Relaxed structures from a DFT study of Ga on Si's site at the Si core of the basal 30° Shockley partial in SiC (P63mc)

They can include metastable forms and reference structures, such as a clean host or a free molecule. Learned potentials proposed many of the starting structures, and made any amorphous part.

The defect in the dipole's cell (C448GaSi447, charge -1), relaxed in r2SCAN:
896
Lattice="19.1785 -20.1684 -0.681 18.2296 20.1684 0.7312 0 0 12.3107" pbc="T T T"
Si 11.869 0.265 0.047
Si 20.816 -2.2 0.135
C 15.394 -0.33 0.088
C 17.272 -17.957 0.191
Si 20.835 -17.333 0.195
C 20.888 -15.442 0.248
C 20.895 -5.355 0.243
Si 19.105 -4.729 0.23
C 19.049 -2.834 0.16
C 24.415 -2.823 0.188
Si 15.491 -2.219 0.194
Si 26.19 -2.136 0.191
C 15.554 -15.434 0.284
Si 19.113 -14.809 0.259
C 19.142 -12.914 0.29
C 24.502 -12.927 0.314
Si 15.584 -12.289 0.324
Si 20.925 -12.29 0.291
C 15.593 -10.403 0.325
C 20.932 -10.399 0.303
Si 17.369 -9.772 0.302
Si 22.714 -9.763 0.324
C 17.362 -7.879 0.285
C 22.705 -7.864 0.318
Si 15.583 -7.261 0.299
Si 20.919 -7.244 0.284
C 15.562 -5.375 0.272
Si 13.782 -4.756 0.312
Si 24.466 -4.703 0.281
C 13.741 -2.862 0.276
Si 10.25 -2.318 0.337
C 13.807 -12.902 0.364
C 10.258 -10.389 0.427
C 26.288 -10.405 0.385
Si 12.037 -9.774 0.376
C 12.033 -7.891 0.356
Si 10.253 -7.286 0.418
Si 26.284 -7.209 0.393
C 10.249 -5.413 0.422
C 26.278 -5.303 0.36
Si 28.071 -9.767 0.451
C 28.066 -7.858 0.478
Si 8.479 -4.785 0.496
Si 29.894 -4.7 0.547
C 8.486 -2.906 0.535
C 31.675 -5.354 0.597
C 29.944 -2.814 0.611
Si 8.667 0.248 0.592
C 3.22 -2.845 0.666
Si 4.998 -2.222 0.65
Si 31.752 -2.187 0.692
C 5.075 -0.327 0.748
C 31.894 -0.296 0.843
Si 3.325 0.312 0.777
Si 35.422 0.32 0.837
Si 30.137 0.333 0.889
C 3.426 2.203 0.873
Si 7.051 2.788 0.938
C 8.848 2.115 0.989
C 30.203 2.239 1.02
Si 33.738 2.843 0.959
C 7.09 4.685 0.996
Si 5.303 5.338 0.964
Si 7.112 7.861 1.041
Si 28.472 2.967 1.13
Si 10.698 5.297 1.123
Si 32.016 5.373 1.068
C 10.69 7.211 1.124
C 28.496 4.837 1.169
Si 26.713 5.419 1.239
C 26.709 7.301 1.233
Si 12.473 7.853 1.206
Si 28.489 7.904 1.173
C 12.465 9.752 1.216
Si 24.927 10.399 1.228
C 24.929 12.281 1.223
Si 12.473 12.923 1.248
C 25.002 2.248 1.313
C 12.498 4.683 1.259
C 23.182 4.753 1.323
Si 16.079 5.349 1.328
Si 21.407 5.37 1.344
C 16.053 7.245 1.284
C 21.384 7.265 1.31
Si 17.829 7.875 1.305
Si 23.154 7.897 1.285
C 17.818 9.765 1.293
C 23.149 9.778 1.267
Si 14.249 10.39 1.262
Si 19.597 10.398 1.293
C 14.254 12.289 1.282
C 19.604 12.292 1.3
Si 17.828 12.915 1.308
Si 23.159 12.908 1.27
C 17.853 14.804 1.339
C 23.174 14.792 1.301
Si 16.08 15.439 1.339
Si 21.41 15.431 1.337
Si 25.077 0.339 1.434
C 14.34 2.19 1.423
C 19.705 2.215 1.43
Si 12.525 2.786 1.355
Si 17.919 2.836 1.428
Si 23.232 2.859 1.371
C 17.865 4.726 1.359
C 16.134 17.334 1.4
Si 17.922 17.964 1.417
C 23.329 -0.299 1.536
Si 19.806 0.319 1.537
C 18.006 19.859 1.495
C 18.056 -0.322 1.576
Si 14.452 0.298 1.601
C 19.933 -17.959 1.719
Si 18.166 -17.329 1.738
C 16.392 -2.846 1.733
C 21.723 -2.825 1.698
Si 18.15 -2.21 1.687
Si 23.498 -2.182 1.689
C 12.662 -0.352 1.695
C 18.217 -15.439 1.792
Si 16.446 -14.806 1.822
Si 21.793 -14.815 1.797
C 21.819 -12.916 1.828
Si 18.252 -12.29 1.834
C 18.26 -10.402 1.84
Si 20.039 -9.768 1.838
C 14.695 -7.88 1.847
C 20.03 -7.873 1.825
Si 18.248 -7.253 1.817
C 18.224 -5.365 1.781
C 23.577 -5.342 1.823
Si 16.441 -4.739 1.793
Si 21.781 -4.718 1.777
C 27.201 -2.724 1.818
Si 12.828 -2.234 1.808
C 16.472 -12.912 1.854
Si 12.924 -12.275 1.914
Si 23.606 -12.293 1.851
C 12.929 -10.396 1.906
C 23.61 -10.398 1.869
Si 14.703 -9.771 1.867
Si 25.394 -9.759 1.914
C 25.387 -7.85 1.921
Si 12.914 -7.266 1.883
Si 23.596 -7.232 1.863
C 12.894 -5.379 1.867
Si 11.114 -4.758 1.944
Si 27.188 -4.65 1.905
Si 9.365 -9.775 1.975
C 9.362 -7.898 1.962
Si 7.589 -7.277 2.022
Si 28.964 -7.223 2.035
C 7.598 -5.4 2.045
C 11.067 -2.832 1.951
C 28.973 -5.322 2.053
Si 5.838 -4.75 2.105
Si 7.665 -2.259 2.117
Si 29.047 -2.155 2.141
Si 32.581 -4.721 2.16
C 5.876 -2.856 2.163
C 32.635 -2.826 2.229
Si 2.348 -2.209 2.216
C 7.827 -0.367 2.195
Si 34.431 -2.2 2.267
C 2.422 -0.314 2.293
Si 0.668 0.319 2.316
Si 6.026 0.287 2.277
Si 27.624 0.551 2.344
C 34.528 -0.306 2.367
Si 32.765 0.328 2.4
C 6.126 2.175 2.444
Si 4.344 2.82 2.429
C 29.277 -0.295 2.452
C 32.847 2.22 2.494
C 4.395 4.713 2.487
Si 9.781 2.727 2.62
Si 31.087 2.857 2.558
C 9.792 4.645 2.626
C 31.127 4.751 2.614
Si 8.001 5.31 2.559
C 8.008 7.221 2.585
C 27.621 2.376 2.71
Si 29.371 5.421 2.694
C 29.379 7.301 2.706
Si 9.793 7.85 2.653
C 9.787 9.754 2.68
Si 11.569 10.393 2.746
Si 25.856 2.913 2.822
C 25.828 4.792 2.798
Si 13.396 5.329 2.8
Si 24.057 5.395 2.844
C 13.376 7.23 2.761
C 24.043 7.283 2.821
Si 15.155 7.866 2.811
Si 20.495 7.883 2.846
Si 25.819 7.902 2.777
C 15.144 9.758 2.807
C 20.486 9.77 2.83
C 25.815 9.779 2.759
Si 16.926 10.394 2.829
Si 22.263 10.402 2.81
C 11.569 12.299 2.773
C 16.932 12.291 2.843
C 22.268 12.291 2.812
Si 15.153 12.916 2.831
Si 20.496 12.914 2.839
C 11.607 2.136 2.897
C 22.356 2.229 2.932
C 15.191 4.713 2.868
C 20.527 4.736 2.895
Si 18.747 5.36 2.891
C 18.721 7.255 2.851
C 15.179 14.807 2.862
C 20.517 14.801 2.87
Si 18.749 15.436 2.888
C 18.796 17.33 2.945
C 26.044 -0.252 3.005
Si 22.443 0.332 3.049
C 17.037 2.206 2.977
Si 15.24 2.824 2.951
Si 20.58 2.846 2.953
C 15.402 -0.334 3.132
C 20.693 -0.312 3.097
Si 17.149 0.31 3.09
C 19.047 -2.834 3.241
Si 20.813 -2.199 3.215
C 17.272 -17.956 3.268
Si 20.837 -17.333 3.27
C 20.889 -15.442 3.326
Si 19.114 -14.809 3.336
C 15.563 -5.376 3.347
C 20.894 -5.355 3.323
Si 19.104 -4.729 3.309
C 13.742 -2.867 3.333
C 24.443 -2.791 3.263
Si 15.491 -2.222 3.259
Si 26.233 -2.113 3.281
Si 11.792 0.255 3.295
C 15.555 -15.433 3.361
C 13.808 -12.902 3.441
C 19.142 -12.914 3.368
C 24.5 -12.924 3.392
Si 15.585 -12.289 3.4
Si 20.925 -12.29 3.368
C 15.593 -10.403 3.399
C 20.932 -10.399 3.38
Si 17.369 -9.772 3.379
Si 22.714 -9.764 3.402
C 12.033 -7.891 3.434
C 17.362 -7.879 3.361
C 22.704 -7.865 3.397
Si 15.583 -7.261 3.376
Si 20.918 -7.244 3.363
C 26.281 -5.302 3.437
Si 13.783 -4.758 3.384
Si 24.477 -4.69 3.356
C 10.257 -10.387 3.506
C 26.288 -10.405 3.463
Si 12.037 -9.774 3.451
Si 28.071 -9.767 3.529
Si 10.253 -7.287 3.486
Si 26.284 -7.21 3.47
C 10.248 -5.415 3.492
C 28.066 -7.858 3.555
Si 8.476 -4.791 3.585
Si 29.891 -4.697 3.626
C 8.474 -2.917 3.646
Si 10.229 -2.317 3.598
C 31.672 -5.352 3.675
C 3.221 -2.844 3.737
C 29.935 -2.804 3.694
Si 5 -2.221 3.719
Si 31.746 -2.185 3.773
C 5.084 -0.327 3.792
Si 3.33 0.312 3.834
Si 8.594 0.262 3.841
C 31.863 -0.292 3.932
Si 35.425 0.321 3.915
C 3.429 2.202 3.947
Si 30.097 0.35 3.996
Si 7.037 2.803 4.023
Si 33.739 2.845 4.035
Si 5.3 5.343 4.043
C 8.813 2.138 4.086
C 30.206 2.241 4.107
C 7.083 4.695 4.075
Si 32.018 5.373 4.144
Si 7.111 7.861 4.118
C 10.218 -0.507 4.16
Si 28.473 2.928 4.227
C 28.489 4.807 4.247
Si 10.7 5.297 4.197
C 10.691 7.211 4.2
C 12.503 4.688 4.33
Si 26.714 5.412 4.318
C 26.711 7.296 4.31
Si 12.473 7.853 4.284
Si 28.488 7.907 4.251
C 12.465 9.752 4.294
C 23.15 9.777 4.343
Si 14.249 10.39 4.34
Si 24.927 10.399 4.305
C 24.929 12.282 4.3
Si 12.471 12.924 4.326
Si 23.159 12.909 4.345
C 24.997 2.26 4.392
Si 12.538 2.796 4.426
Si 23.227 2.863 4.448
C 17.864 4.725 4.438
C 23.182 4.754 4.4
Si 16.077 5.348 4.406
Si 21.407 5.371 4.42
C 16.052 7.245 4.362
C 21.384 7.265 4.387
Si 17.829 7.875 4.383
Si 23.156 7.895 4.362
C 17.818 9.765 4.37
Si 19.597 10.398 4.37
C 14.253 12.29 4.36
C 19.604 12.292 4.378
Si 17.828 12.915 4.386
C 17.854 14.804 4.417
C 23.175 14.792 4.374
Si 16.081 15.439 4.416
Si 21.41 15.431 4.412
Si 25.112 0.365 4.503
C 14.357 2.191 4.495
C 19.702 2.215 4.508
Si 17.916 2.834 4.506
C 16.136 17.333 4.477
Si 17.923 17.964 4.495
C 23.357 -0.29 4.593
Si 19.795 0.319 4.617
C 18.007 19.859 4.574
C 18.038 -0.32 4.657
Si 14.536 0.297 4.663
C 19.936 -17.96 4.796
Si 18.168 -17.33 4.815
C 16.381 -2.842 4.812
C 21.731 -2.821 4.772
Si 18.142 -2.209 4.766
Si 23.505 -2.173 4.763
C 12.846 -0.366 4.751
C 18.218 -15.439 4.87
Si 16.447 -14.805 4.9
Si 21.789 -14.811 4.875
C 16.472 -12.911 4.931
C 21.818 -12.914 4.906
Si 18.252 -12.29 4.912
Si 23.606 -12.294 4.929
C 18.26 -10.401 4.917
C 23.61 -10.397 4.948
Si 14.708 -9.777 4.944
Si 20.038 -9.768 4.916
C 14.706 -7.893 4.924
C 20.029 -7.872 4.903
Si 18.246 -7.252 4.895
Si 23.597 -7.229 4.938
C 12.928 -5.418 4.945
C 18.221 -5.364 4.859
C 23.581 -5.336 4.896
Si 16.436 -4.737 4.872
Si 21.784 -4.716 4.853
C 27.196 -2.732 4.901
Si 12.873 -2.261 4.882
Si 12.925 -12.274 4.99
C 12.929 -10.395 4.983
Si 25.394 -9.759 4.992
C 9.365 -7.889 5.04
C 25.388 -7.849 4.999
Si 12.93 -7.286 4.961
Si 11.154 -4.838 5.018
Si 27.187 -4.655 4.984
C 11.167 -3.008 5.02
Si 9.366 -9.77 5.053
Si 7.588 -7.278 5.101
Si 28.964 -7.224 5.112
C 7.59 -5.405 5.125
C 28.973 -5.323 5.13
Si 5.829 -4.756 5.184
Si 32.582 -4.722 5.236
C 5.844 -2.869 5.243
Si 7.602 -2.251 5.199
Si 29.022 -2.145 5.222
C 32.639 -2.828 5.302
Si 2.355 -2.209 5.293
Si 34.434 -2.2 5.342
C 7.615 -0.358 5.296
C 2.442 -0.313 5.369
C 34.532 -0.306 5.439
Si 0.678 0.318 5.392
Si 5.929 0.303 5.368
C 29.163 -0.262 5.515
Si 32.775 0.331 5.467
C 6.102 2.188 5.525
Si 4.334 2.832 5.509
C 32.851 2.222 5.571
Si 31.095 2.862 5.636
C 4.389 4.72 5.565
Si 8.003 5.311 5.636
Si 9.8 2.74 5.687
C 9.797 4.652 5.702
C 31.13 4.753 5.69
C 8.008 7.221 5.663
Si 9.793 7.849 5.731
C 27.592 2.373 5.78
Si 29.373 5.421 5.763
C 13.374 7.228 5.839
C 29.38 7.3 5.778
C 9.787 9.754 5.758
C 25.816 9.78 5.836
Si 11.569 10.393 5.823
C 10.244 -0.515 5.9
Si 25.838 2.925 5.901
C 15.189 4.713 5.949
C 25.823 4.798 5.878
Si 13.394 5.326 5.881
Si 24.054 5.398 5.923
C 18.722 7.255 5.928
C 24.043 7.285 5.899
Si 15.154 7.865 5.889
Si 20.495 7.883 5.924
Si 25.82 7.902 5.854
C 15.144 9.758 5.885
C 20.487 9.77 5.908
Si 16.926 10.394 5.907
Si 22.263 10.402 5.887
C 11.569 12.299 5.85
C 16.932 12.29 5.92
C 22.269 12.292 5.889
Si 15.153 12.915 5.908
Si 20.496 12.915 5.917
C 15.18 14.806 5.939
C 20.519 14.802 5.948
C 11.638 2.154 5.956
C 22.359 2.23 6.009
Si 15.236 2.823 6.031
Si 20.58 2.846 6.031
C 20.528 4.736 5.972
Si 18.748 5.36 5.968
Si 18.751 15.436 5.965
C 18.801 17.331 6.023
C 25.946 -0.284 6.055
Si 22.457 0.334 6.117
Si 27.59 0.554 6.148
C 17.034 2.206 6.058
C 15.393 -0.33 6.243
C 20.703 -0.311 6.168
Si 11.868 0.265 6.202
Si 17.143 0.311 6.188
C 17.273 -17.956 6.344
Si 20.835 -17.333 6.35
C 19.05 -2.834 6.315
C 24.43 -2.8 6.344
Si 15.49 -2.219 6.349
Si 20.817 -2.199 6.291
C 15.556 -15.433 6.438
C 20.888 -15.442 6.404
Si 19.113 -14.809 6.414
C 19.142 -12.913 6.445
Si 20.926 -12.29 6.447
C 17.362 -7.879 6.44
Si 20.918 -7.243 6.44
C 15.562 -5.375 6.428
C 20.895 -5.354 6.399
Si 19.105 -4.728 6.386
Si 24.473 -4.694 6.436
C 13.741 -2.862 6.432
Si 26.209 -2.135 6.357
C 13.808 -12.901 6.518
C 24.502 -12.927 6.469
Si 15.586 -12.288 6.479
C 15.593 -10.403 6.48
C 20.933 -10.399 6.458
C 26.288 -10.404 6.54
Si 12.037 -9.774 6.531
Si 17.369 -9.772 6.457
Si 22.714 -9.762 6.479
C 12.033 -7.891 6.512
C 22.705 -7.862 6.474
Si 15.583 -7.261 6.454
Si 26.284 -7.21 6.549
C 26.28 -5.3 6.516
Si 13.782 -4.756 6.467
Si 10.25 -2.318 6.493
C 10.257 -10.387 6.582
Si 28.071 -9.768 6.606
C 28.066 -7.857 6.633
Si 10.253 -7.286 6.573
C 10.249 -5.413 6.577
Si 8.479 -4.785 6.651
Si 29.894 -4.697 6.699
C 8.486 -2.906 6.691
Si 8.667 0.248 6.747
C 31.674 -5.352 6.752
C 3.221 -2.845 6.821
C 29.941 -2.802 6.758
Si 4.998 -2.222 6.806
Si 31.754 -2.19 6.844
C 5.075 -0.327 6.904
Si 3.326 0.312 6.932
C 31.886 -0.296 6.988
Si 35.426 0.321 6.989
C 3.427 2.203 7.028
Si 30.143 0.344 7.062
C 8.848 2.115 7.145
Si 7.051 2.788 7.093
Si 33.741 2.846 7.113
Si 5.303 5.338 7.12
C 30.206 2.244 7.178
C 7.09 4.685 7.151
Si 32.019 5.375 7.223
Si 7.112 7.861 7.196
Si 28.481 2.971 7.299
C 28.494 4.83 7.317
Si 10.698 5.297 7.278
C 10.69 7.211 7.28
Si 28.489 7.906 7.327
C 12.498 4.683 7.414
Si 26.712 5.418 7.398
C 16.053 7.246 7.439
C 26.71 7.299 7.388
Si 12.473 7.853 7.362
Si 23.156 7.895 7.44
C 12.465 9.753 7.372
C 17.818 9.765 7.448
C 23.15 9.777 7.421
Si 14.249 10.39 7.417
Si 19.597 10.398 7.448
Si 24.927 10.398 7.383
C 14.254 12.29 7.437
C 24.929 12.281 7.378
Si 12.472 12.924 7.404
Si 23.159 12.908 7.425
C 24.998 2.252 7.474
Si 12.525 2.786 7.51
Si 23.225 2.862 7.53
C 17.865 4.726 7.514
C 23.183 4.753 7.479
Si 16.078 5.349 7.484
Si 21.406 5.371 7.499
C 21.384 7.265 7.465
Si 17.829 7.875 7.46
C 19.604 12.292 7.455
Si 17.828 12.915 7.464
C 17.854 14.804 7.494
C 23.174 14.792 7.456
Si 16.081 15.439 7.494
Si 21.41 15.431 7.492
Si 25.076 0.351 7.602
C 14.34 2.19 7.579
C 19.704 2.216 7.584
Si 17.918 2.836 7.583
C 16.135 17.333 7.554
Si 17.923 17.964 7.571
C 18.008 19.859 7.648
C 18.054 -0.322 7.73
C 23.339 -0.297 7.684
Si 19.803 0.32 7.691
Si 18.149 -2.21 7.842
Si 23.502 -2.179 7.849
Si 14.452 0.298 7.756
C 19.933 -17.959 7.875
Si 18.167 -17.329 7.893
C 18.217 -15.439 7.948
C 18.224 -5.365 7.936
Si 16.441 -4.739 7.948
Si 21.782 -4.717 7.932
C 16.392 -2.846 7.888
C 21.728 -2.823 7.852
C 12.662 -0.351 7.85
Si 16.446 -14.806 7.978
Si 21.792 -14.815 7.952
C 16.472 -12.912 8.009
C 21.819 -12.916 7.983
Si 18.252 -12.29 7.989
Si 23.607 -12.294 8.006
C 18.26 -10.402 7.995
C 23.61 -10.397 8.024
Si 14.703 -9.771 8.022
Si 20.039 -9.768 7.994
C 14.695 -7.88 8.002
C 20.03 -7.872 7.98
Si 12.914 -7.266 8.039
Si 18.248 -7.253 7.972
Si 23.597 -7.229 8.018
C 12.894 -5.379 8.023
C 23.581 -5.335 7.977
C 27.207 -2.722 7.976
Si 12.828 -2.234 7.963
Si 12.926 -12.273 8.067
C 12.929 -10.394 8.061
Si 9.365 -9.774 8.13
Si 25.394 -9.759 8.07
C 9.362 -7.897 8.117
C 25.387 -7.849 8.076
Si 11.114 -4.758 8.099
Si 27.191 -4.651 8.062
C 11.066 -2.832 8.106
Si 7.589 -7.277 8.177
Si 28.965 -7.223 8.189
C 7.598 -5.4 8.201
C 28.975 -5.322 8.206
Si 5.838 -4.75 8.261
Si 32.582 -4.722 8.315
C 5.876 -2.856 8.319
Si 7.665 -2.259 8.273
Si 29.056 -2.158 8.302
C 32.637 -2.827 8.38
Si 2.348 -2.209 8.371
Si 34.434 -2.2 8.42
C 7.827 -0.367 8.351
C 2.422 -0.314 8.448
Si 6.026 0.287 8.432
C 34.533 -0.306 8.515
Si 0.669 0.319 8.47
Si 27.641 0.551 8.515
C 29.284 -0.294 8.606
Si 32.774 0.33 8.55
C 6.126 2.175 8.6
C 32.851 2.222 8.646
Si 4.344 2.82 8.585
C 4.395 4.713 8.643
Si 31.093 2.862 8.72
Si 8.001 5.31 8.715
C 8.008 7.221 8.74
Si 9.781 2.727 8.775
C 9.792 4.645 8.781
C 31.129 4.754 8.766
Si 29.374 5.426 8.846
Si 9.793 7.85 8.808
C 9.787 9.754 8.835
C 27.624 2.373 8.861
C 13.376 7.23 8.916
C 29.381 7.304 8.855
Si 25.819 7.903 8.933
C 25.815 9.779 8.914
Si 11.57 10.393 8.901
C 11.57 12.299 8.928
Si 25.854 2.912 8.987
C 15.191 4.713 9.023
C 20.526 4.736 9.049
C 25.829 4.791 8.955
Si 13.396 5.329 8.955
Si 18.747 5.36 9.046
Si 24.057 5.394 9.003
C 18.721 7.255 9.006
C 24.044 7.283 8.977
Si 15.155 7.866 8.966
Si 20.495 7.883 9.002
C 15.144 9.758 8.962
C 20.486 9.77 8.985
Si 16.926 10.394 8.984
Si 22.263 10.402 8.965
C 16.933 12.291 8.998
C 22.268 12.291 8.966
Si 15.153 12.916 8.986
Si 20.496 12.914 8.994
C 15.18 14.807 9.017
C 20.517 14.801 9.025
Si 18.749 15.436 9.043
C 11.607 2.136 9.052
C 17.037 2.206 9.132
C 22.353 2.231 9.087
Si 15.24 2.824 9.106
Si 20.578 2.847 9.109
C 18.796 17.33 9.101
C 20.69 -0.311 9.246
C 26.053 -0.246 9.151
Si 17.149 0.31 9.245
Si 22.439 0.334 9.203
C 15.402 -0.334 9.288
C 17.273 -17.956 9.422
Si 20.836 -17.333 9.426
C 19.047 -2.834 9.395
C 24.447 -2.787 9.421
Si 15.491 -2.222 9.414
Si 20.813 -2.198 9.37
Si 26.24 -2.113 9.446
C 15.555 -15.433 9.516
C 20.889 -15.442 9.481
Si 19.113 -14.81 9.492
C 19.142 -12.914 9.523
C 24.5 -12.924 9.547
Si 20.925 -12.29 9.524
C 20.932 -10.399 9.535
Si 17.369 -9.772 9.534
C 17.362 -7.879 9.516
Si 15.583 -7.261 9.532
Si 20.918 -7.244 9.518
C 15.563 -5.376 9.502
C 20.894 -5.355 9.477
Si 13.783 -4.758 9.54
Si 19.104 -4.729 9.464
Si 24.479 -4.687 9.514
C 13.742 -2.867 9.488
Si 11.792 0.255 9.451
C 13.808 -12.902 9.596
Si 15.585 -12.289 9.556
C 15.593 -10.403 9.555
C 26.288 -10.405 9.618
Si 12.037 -9.774 9.607
Si 22.714 -9.764 9.557
C 12.034 -7.891 9.589
C 22.704 -7.865 9.55
Si 10.253 -7.287 9.641
Si 26.285 -7.209 9.625
C 10.248 -5.415 9.647
C 26.282 -5.301 9.592
C 10.257 -10.387 9.66
Si 28.071 -9.767 9.684
C 28.067 -7.857 9.71
Si 8.476 -4.791 9.74
C 31.675 -5.355 9.83
Si 29.895 -4.702 9.78
C 8.474 -2.917 9.802
C 29.944 -2.816 9.842
Si 10.229 -2.317 9.753
C 3.221 -2.844 9.893
Si 5 -2.221 9.875
Si 31.752 -2.184 9.926
C 5.084 -0.327 9.947
Si 3.33 0.312 9.989
Si 8.594 0.262 9.997
C 31.888 -0.292 10.072
Si 35.425 0.321 10.069
C 3.429 2.202 10.103
Si 30.125 0.346 10.157
C 8.813 2.138 10.241
Si 7.036 2.803 10.178
Si 33.739 2.845 10.192
C 7.083 4.695 10.231
Si 5.3 5.343 10.198
C 10.218 -0.507 10.315
C 30.211 2.244 10.258
Si 32.017 5.374 10.301
Si 7.111 7.861 10.274
Si 28.476 2.941 10.388
C 28.496 4.823 10.388
Si 10.7 5.297 10.352
C 10.691 7.211 10.356
Si 12.473 7.853 10.439
Si 28.489 7.906 10.405
C 12.465 9.752 10.449
C 24.995 2.258 10.548
C 12.503 4.688 10.485
Si 26.716 5.416 10.476
C 16.052 7.245 10.517
C 21.383 7.265 10.542
C 26.71 7.299 10.464
Si 17.829 7.875 10.538
Si 23.154 7.897 10.517
C 17.818 9.765 10.526
C 23.149 9.778 10.498
Si 14.249 10.39 10.495
Si 19.597 10.398 10.526
Si 24.927 10.4 10.46
C 14.254 12.289 10.515
C 19.604 12.292 10.533
C 24.929 12.283 10.455
Si 12.473 12.923 10.482
Si 17.828 12.915 10.542
Si 23.159 12.909 10.501
C 23.174 14.793 10.529
Si 12.538 2.796 10.581
Si 23.228 2.862 10.605
C 17.864 4.725 10.593
C 23.18 4.755 10.556
Si 16.077 5.348 10.562
Si 21.406 5.372 10.575
C 17.854 14.804 10.573
Si 16.081 15.439 10.572
Si 21.41 15.431 10.568
C 16.135 17.333 10.632
Si 17.923 17.964 10.65
C 23.343 -0.288 10.735
Si 25.108 0.359 10.673
C 14.357 2.191 10.651
C 19.702 2.215 10.664
Si 17.917 2.834 10.662
C 18.007 19.859 10.729
C 18.038 -0.32 10.811
Si 14.537 0.297 10.819
Si 19.796 0.319 10.771
C 21.729 -2.822 10.925
Si 18.142 -2.209 10.921
Si 23.505 -2.172 10.922
C 12.847 -0.366 10.907
C 19.935 -17.96 10.952
Si 18.167 -17.331 10.971
C 18.217 -15.44 11.025
Si 21.789 -14.811 11.031
Si 18.246 -7.253 11.05
C 18.221 -5.364 11.014
C 23.579 -5.341 11.048
Si 16.436 -4.737 11.027
Si 21.784 -4.716 11.008
C 16.381 -2.843 10.967
Si 12.874 -2.261 11.037
Si 16.445 -14.807 11.056
C 16.471 -12.912 11.087
C 21.818 -12.914 11.061
Si 12.924 -12.274 11.146
Si 18.251 -12.29 11.067
Si 23.606 -12.294 11.084
C 12.93 -10.395 11.139
C 18.26 -10.402 11.073
C 23.61 -10.398 11.103
Si 14.708 -9.777 11.1
Si 20.038 -9.768 11.071
Si 25.394 -9.759 11.147
C 14.706 -7.893 11.08
C 20.029 -7.873 11.058
Si 12.931 -7.286 11.116
Si 23.597 -7.232 11.092
C 12.928 -5.418 11.1
Si 27.189 -4.651 11.14
C 27.204 -2.732 11.056
Si 9.366 -9.771 11.208
C 9.365 -7.89 11.196
C 25.388 -7.849 11.153
Si 11.154 -4.838 11.173
C 11.167 -3.008 11.176
Si 7.588 -7.278 11.257
Si 28.965 -7.224 11.268
C 7.59 -5.405 11.281
C 28.974 -5.325 11.286
Si 5.829 -4.756 11.339
Si 32.582 -4.722 11.392
C 5.844 -2.869 11.398
Si 7.602 -2.251 11.354
Si 2.354 -2.209 11.449
Si 29.046 -2.143 11.376
C 32.638 -2.828 11.459
Si 34.433 -2.2 11.498
C 7.615 -0.358 11.451
C 2.44 -0.313 11.525
Si 0.676 0.317 11.548
Si 5.929 0.303 11.524
C 29.275 -0.309 11.644
C 34.534 -0.306 11.595
Si 32.776 0.328 11.625
C 6.102 2.188 11.68
C 32.852 2.221 11.726
Si 4.334 2.832 11.665
C 4.389 4.72 11.721
Si 9.8 2.74 11.843
Si 31.093 2.86 11.793
C 31.129 4.753 11.845
Si 8.003 5.311 11.792
C 8.008 7.221 11.818
C 27.596 2.468 11.918
C 9.797 4.652 11.858
Si 29.371 5.421 11.919
C 29.379 7.302 11.933
Si 9.793 7.849 11.886
C 9.787 9.754 11.913
Si 25.851 2.936 12.05
C 25.812 4.814 12.033
Si 13.394 5.326 12.036
C 13.374 7.228 11.995
Si 15.154 7.865 12.044
Si 25.818 7.903 12.01
C 15.144 9.757 12.04
C 25.816 9.781 11.991
Si 11.57 10.393 11.979
Si 22.263 10.402 12.043
C 11.57 12.298 12.005
C 22.269 12.292 12.044
C 10.244 -0.515 12.055
C 11.638 2.154 12.111
C 15.189 4.712 12.104
C 20.528 4.736 12.127
Si 18.748 5.36 12.123
Si 24.051 5.405 12.079
C 18.721 7.255 12.083
C 24.039 7.29 12.054
Si 20.495 7.883 12.08
C 20.486 9.771 12.063
Si 16.926 10.394 12.062
C 16.933 12.29 12.075
Si 15.153 12.915 12.064
Si 20.496 12.915 12.072
C 15.18 14.806 12.095
C 20.519 14.802 12.103
Si 18.75 15.437 12.121
C 25.848 -0.342 12.206
Ga 27.587 0.534 12.25
C 17.034 2.206 12.214
C 22.358 2.229 12.165
Si 15.236 2.823 12.187
Si 20.582 2.845 12.187
C 18.8 17.331 12.178
C 20.702 -0.312 12.322
Si 17.145 0.311 12.343
Si 22.457 0.332 12.272
